Relaxed structures from a DFT study of a vacancy of Al paired with O in place of N at the 180° domain wall on (10-10) in wurtzite AlN

They can include metastable forms and reference structures, such as a clean host or a free molecule. Learned potentials proposed many of the starting structures, and made any amorphous part.

The defect with the wall at one place (Al107N107O, charge -2), relaxed in r2SCAN+rVV10:
215
Lattice="9.9454 0 0 0 9.3111 0 -0.0006 1.5534 24.2525" pbc="T T T"
N 2.723 2.241 0.941
Al 4.642 2.241 0.949
N 7.695 2.241 0.941
Al 9.614 2.241 0.949
N 2.722 5.346 0.941
Al 4.642 5.346 0.949
N 7.695 5.346 0.94
Al 9.615 5.346 0.949
N 2.722 8.449 0.941
Al 4.642 8.449 0.95
N 7.695 8.449 0.941
Al 9.615 8.449 0.95
N 0.251 0.69 1.815
Al 2.139 0.69 1.807
N 5.224 0.69 1.816
Al 7.112 0.69 1.807
N 0.251 3.794 1.813
Al 2.139 3.794 1.806
N 5.224 3.794 1.814
Al 7.112 3.794 1.806
N 0.251 6.897 1.815
Al 2.139 6.897 1.807
N 5.224 6.897 1.816
Al 7.112 6.897 1.807
N 2.727 0.69 3.6
Al 4.622 0.69 3.616
N 7.699 0.69 3.599
Al 9.595 0.69 3.615
N 2.727 3.794 3.598
Al 4.622 3.794 3.614
N 7.699 3.794 3.598
Al 9.594 3.794 3.611
N 2.727 6.897 3.6
Al 4.622 6.897 3.616
N 7.699 6.897 3.599
Al 9.595 6.897 3.615
N 0.239 2.244 4.49
Al 2.138 2.243 4.504
N 5.212 2.243 4.493
Al 7.111 2.242 4.505
N 0.239 5.343 4.49
Al 2.138 5.345 4.504
N 5.212 5.344 4.494
Al 7.111 5.345 4.505
N 0.24 8.449 4.491
Al 2.139 8.449 4.506
N 5.211 8.449 4.495
Al 7.11 8.449 4.504
N 2.726 2.243 6.283
Al 4.624 2.243 6.302
N 7.696 2.244 6.283
Al 9.593 2.246 6.298
N 2.726 5.345 6.283
Al 4.624 5.344 6.302
N 7.696 5.344 6.283
Al 9.593 5.342 6.298
N 2.725 8.449 6.286
Al 4.624 8.449 6.306
N 7.698 8.449 6.281
Al 9.596 8.449 6.299
N 0.234 0.698 7.164
Al 2.129 0.692 7.196
N 5.215 0.694 7.176
Al 7.114 0.688 7.2
N 0.239 3.794 7.178
Al 2.136 3.794 7.198
N 5.212 3.794 7.181
Al 7.11 3.794 7.201
N 0.234 6.89 7.164
Al 2.129 6.896 7.196
N 5.215 6.894 7.176
Al 7.114 6.899 7.2
N 2.718 0.697 8.968
Al 4.616 0.692 8.989
N 7.719 0.68 8.967
Al 9.602 0.694 8.988
N 2.729 3.794 8.97
Al 4.629 3.794 8.999
N 7.7 3.794 8.973
Al 9.599 3.794 9
N 2.718 6.891 8.968
Al 4.616 6.896 8.989
N 7.719 6.908 8.967
Al 9.602 6.894 8.988
O 0.36 8.45 9.569
N 5.183 8.45 9.828
N 0.244 2.231 9.858
Al 2.137 2.244 9.889
N 5.219 2.239 9.866
Al 7.117 2.232 9.889
Al 2.137 5.345 9.889
N 5.219 5.349 9.866
N 0.244 5.357 9.858
Al 7.117 5.356 9.889
Al 2.161 8.45 9.89
Al 7.097 8.45 9.909
N 2.757 8.45 11.649
N 7.507 8.45 11.635
N 2.746 2.247 11.653
Al 4.622 2.236 11.694
Al 9.594 2.206 11.703
N 7.699 2.252 11.657
N 2.746 5.342 11.653
N 7.699 5.337 11.657
Al 4.622 5.353 11.694
Al 9.594 5.382 11.702
Al 4.69 8.45 11.69
N 0.212 3.794 12.513
Al 2.122 3.794 12.515
N 5.212 3.794 12.542
Al 7.135 3.794 12.528
Al 2.074 6.912 12.52
Al 7.194 6.933 12.523
Al 2.074 9.987 12.52
Al 7.194 9.967 12.523
N 0.254 6.782 12.604
N 5.203 6.874 12.558
N 5.203 10.025 12.558
N 0.254 10.117 12.604
Al 0.321 3.795 14.388
N 2.249 3.795 14.407
Al 5.311 3.794 14.411
N 7.23 3.795 14.42
Al 0.33 6.898 14.387
N 2.279 6.91 14.435
Al 5.312 6.894 14.405
N 7.228 6.894 14.431
Al 0.33 10.002 14.387
N 2.279 9.991 14.435
Al 5.312 10.006 14.405
N 7.228 10.006 14.431
Al 2.833 2.237 15.254
N 4.728 2.25 15.299
Al 7.822 2.24 15.269
N 9.7 2.253 15.318
N 4.728 5.339 15.299
Al 7.822 5.349 15.269
N 9.7 5.336 15.318
Al 2.833 5.352 15.254
Al 2.851 8.45 15.267
N 4.744 8.45 15.301
Al 7.827 8.45 15.258
N 9.704 8.45 15.314
Al 0.358 2.246 17.074
N 2.255 2.246 17.087
Al 5.328 2.244 17.071
N 7.222 2.245 17.091
Al 0.358 5.343 17.074
N 2.255 5.344 17.087
Al 5.328 5.345 17.071
N 7.222 5.345 17.091
Al 0.361 8.45 17.069
N 2.257 8.45 17.097
Al 5.336 8.45 17.069
N 7.228 8.45 17.09
Al 2.841 3.795 17.959
N 4.739 3.795 17.985
Al 7.816 3.795 17.962
N 9.713 3.795 17.995
Al 2.841 6.897 17.958
N 4.741 6.898 17.982
Al 7.817 6.899 17.958
N 9.715 6.897 17.988
Al 2.841 10.003 17.958
N 4.741 10.003 17.982
Al 7.817 10.002 17.958
N 9.715 10.004 17.988
Al 0.356 3.795 19.765
N 2.255 3.795 19.775
Al 5.329 3.795 19.76
N 7.226 3.795 19.775
Al 0.356 6.898 19.761
N 2.255 6.897 19.774
Al 5.329 6.898 19.758
N 7.227 6.898 19.773
Al 0.356 10.003 19.761
N 2.255 10.004 19.774
Al 5.329 10.002 19.758
N 7.227 10.003 19.773
Al 2.846 2.243 20.648
Al 7.819 2.243 20.648
Al 2.846 5.347 20.648
Al 7.819 5.347 20.648
Al 2.846 8.45 20.646
Al 7.819 8.45 20.646
N 4.741 2.243 20.668
N 9.714 2.242 20.672
N 4.741 5.347 20.668
N 9.714 5.347 20.672
N 4.741 8.45 20.666
N 9.714 8.45 20.669
Al 0.357 2.243 22.458
N 2.245 2.243 22.453
Al 5.33 2.243 22.456
N 7.218 2.243 22.453
Al 0.357 5.347 22.458
N 2.245 5.347 22.453
Al 5.33 5.347 22.456
N 7.218 5.347 22.453
Al 0.357 8.451 22.456
N 2.245 8.451 22.452
Al 5.33 8.451 22.455
N 7.218 8.451 22.451
Al 2.827 3.795 23.314
N 4.747 3.795 23.326
Al 7.8 3.795 23.314
N 9.72 3.795 23.327
Al 2.827 6.899 23.314
N 4.747 6.899 23.326
Al 7.8 6.899 23.313
N 9.72 6.899 23.327
Al 2.827 10.002 23.314
N 4.747 10.002 23.326
Al 7.8 10.002 23.314
N 9.72 10.002 23.328

The defect with the wall at one place (Al107N107O, charge -2), relaxed in r2SCAN+rVV10:
215
Lattice="9.9454 0 0 0 9.3111 0 -0.0006 1.5534 24.2525" pbc="T T T"
N 2.721 2.241 0.941
Al 4.641 2.241 0.948
N 7.694 2.241 0.941
Al 9.613 2.241 0.949
N 2.721 5.346 0.941
Al 4.641 5.346 0.948
N 7.694 5.346 0.941
Al 9.613 5.346 0.949
N 2.721 8.449 0.941
Al 4.641 8.449 0.949
N 7.694 8.449 0.942
Al 9.613 8.449 0.95
N 0.251 0.69 1.815
Al 2.139 0.69 1.808
N 5.223 0.69 1.815
Al 7.112 0.69 1.808
N 0.251 3.794 1.813
Al 2.139 3.794 1.806
N 5.223 3.793 1.813
Al 7.111 3.793 1.807
N 0.251 6.897 1.815
Al 2.139 6.897 1.808
N 5.223 6.897 1.815
Al 7.112 6.897 1.808
N 2.729 0.69 3.6
Al 4.624 0.69 3.615
N 7.701 0.69 3.6
Al 9.597 0.69 3.615
N 2.729 3.794 3.599
Al 4.624 3.794 3.613
N 7.701 3.794 3.599
Al 9.596 3.794 3.612
N 2.729 6.897 3.6
Al 4.624 6.897 3.615
N 7.701 6.897 3.6
Al 9.597 6.897 3.615
N 0.243 2.244 4.491
Al 2.142 2.242 4.505
N 5.215 2.243 4.493
Al 7.114 2.242 4.505
N 0.243 5.343 4.491
Al 2.142 5.345 4.505
N 5.215 5.344 4.493
Al 7.114 5.345 4.505
N 0.244 8.449 4.492
Al 2.143 8.449 4.506
N 5.215 8.449 4.495
Al 7.114 8.449 4.505
N 2.732 2.243 6.284
Al 4.629 2.244 6.301
N 7.702 2.244 6.284
Al 9.599 2.246 6.299
N 2.732 5.345 6.284
Al 4.629 5.344 6.301
N 7.702 5.344 6.284
Al 9.599 5.341 6.299
N 2.731 8.449 6.287
Al 4.63 8.449 6.306
N 7.703 8.449 6.282
Al 9.601 8.449 6.299
N 0.242 0.697 7.165
Al 2.136 0.691 7.198
N 5.222 0.695 7.175
Al 7.122 0.688 7.201
N 0.246 3.794 7.18
Al 2.143 3.794 7.2
N 5.219 3.794 7.18
Al 7.117 3.794 7.202
N 0.242 6.89 7.165
Al 2.136 6.896 7.198
N 5.222 6.893 7.175
Al 7.122 6.899 7.201
N 2.724 0.697 8.97
Al 4.621 0.693 8.985
N 7.73 0.679 8.969
Al 9.614 0.693 8.988
N 2.738 3.794 8.969
Al 4.638 3.794 8.996
N 7.71 3.794 8.973
Al 9.608 3.794 9.002
N 2.724 6.891 8.97
Al 4.62 6.895 8.985
N 7.73 6.909 8.969
Al 9.614 6.895 8.988
O 0.368 8.45 9.579
N 5.19 8.45 9.817
N 0.254 2.231 9.861
Al 2.149 2.244 9.895
N 5.231 2.239 9.864
Al 7.132 2.232 9.893
Al 2.149 5.344 9.895
N 5.231 5.349 9.864
N 0.254 5.357 9.861
Al 7.132 5.356 9.893
Al 2.174 8.45 9.904
Al 7.103 8.45 9.907
N 7.445 8.45 11.65
Al 4.636 2.242 11.684
N 7.705 2.248 11.662
Al 9.616 2.201 11.702
N 2.756 2.252 11.655
N 2.756 5.336 11.655
Al 4.636 5.346 11.684
N 7.705 5.34 11.662
Al 9.616 5.387 11.702
N 2.781 8.45 11.657
Al 4.732 8.45 11.681
N 0.231 3.794 12.541
Al 2.116 3.794 12.544
Al 7.146 6.924 12.544
Al 7.146 9.976 12.544
N 0.312 0.825 12.64
N 5.23 3.794 12.568
Al 7.128 3.794 12.553
N 0.312 6.764 12.64
Al 2.103 6.911 12.552
N 5.213 6.863 12.589
Al 2.103 9.988 12.552
N 5.213 10.036 12.589
Al 9.608 3.794 14.342
Al 9.614 6.907 14.308
Al 9.614 9.992 14.308
N 2.728 3.794 14.353
Al 4.621 3.794 14.356
N 7.713 3.794 14.356
N 2.754 6.903 14.376
Al 4.627 6.894 14.361
N 7.713 6.895 14.366
N 2.754 9.997 14.376
Al 4.627 10.006 14.361
N 7.713 10.005 14.366
Al 2.122 2.233 15.198
Al 7.139 2.239 15.209
N 5.213 2.25 15.24
N 5.213 5.338 15.24
Al 7.139 5.349 15.209
Al 2.122 5.356 15.198
N 0.228 8.45 15.249
Al 2.141 8.45 15.207
N 5.22 8.45 15.234
Al 7.142 8.45 15.203
N 0.211 2.251 15.265
N 0.211 5.338 15.265
Al 0.328 2.246 17.105
N 2.251 2.243 17.109
Al 5.307 2.245 17.095
N 7.224 2.244 17.114
Al 0.328 5.343 17.105
N 2.251 5.346 17.109
Al 5.307 5.344 17.095
N 7.224 5.345 17.114
Al 0.328 8.45 17.094
N 2.249 8.45 17.116
Al 5.31 8.45 17.09
N 7.227 8.45 17.113
Al 2.833 3.795 17.949
Al 2.834 6.898 17.948
Al 2.834 10.002 17.948
N 4.723 3.795 17.986
Al 7.81 3.795 17.957
N 9.694 3.795 18.003
N 4.724 6.898 17.982
Al 7.811 6.898 17.953
N 9.696 6.898 17.993
N 4.724 10.002 17.982
Al 7.811 10.002 17.953
N 9.696 10.002 17.993
Al 0.351 3.795 19.771
N 2.247 3.795 19.773
Al 5.322 3.795 19.763
N 7.217 3.795 19.776
Al 0.351 6.899 19.765
N 2.248 6.898 19.772
Al 5.322 6.899 19.76
N 7.218 6.898 19.773
Al 0.351 10.002 19.765
N 2.248 10.003 19.772
Al 5.322 10.002 19.76
N 7.218 10.002 19.773
Al 2.837 2.243 20.645
Al 7.81 2.242 20.647
Al 2.837 5.347 20.645
Al 7.81 5.347 20.647
Al 2.837 8.45 20.644
Al 7.81 8.45 20.645
N 4.734 2.242 20.666
N 9.706 2.241 20.672
N 4.734 5.347 20.666
N 9.706 5.348 20.672
N 4.734 8.45 20.665
N 9.707 8.45 20.67
Al 0.353 2.242 22.459
N 2.241 2.243 22.453
Al 5.325 2.243 22.455
N 7.213 2.243 22.453
Al 0.353 5.347 22.459
N 2.241 5.347 22.453
Al 5.325 5.347 22.455
N 7.213 5.347 22.453
Al 0.353 8.45 22.457
N 2.241 8.45 22.452
Al 5.325 8.45 22.454
N 7.213 8.45 22.452
Al 2.823 3.795 23.313
N 4.743 3.795 23.325
Al 7.796 3.795 23.314
N 9.716 3.795 23.327
Al 2.823 6.899 23.313
N 4.743 6.899 23.325
Al 7.796 6.899 23.314
N 9.716 6.899 23.327
Al 2.823 10.002 23.313
N 4.743 10.002 23.325
Al 7.796 10.002 23.314
N 9.716 10.002 23.328
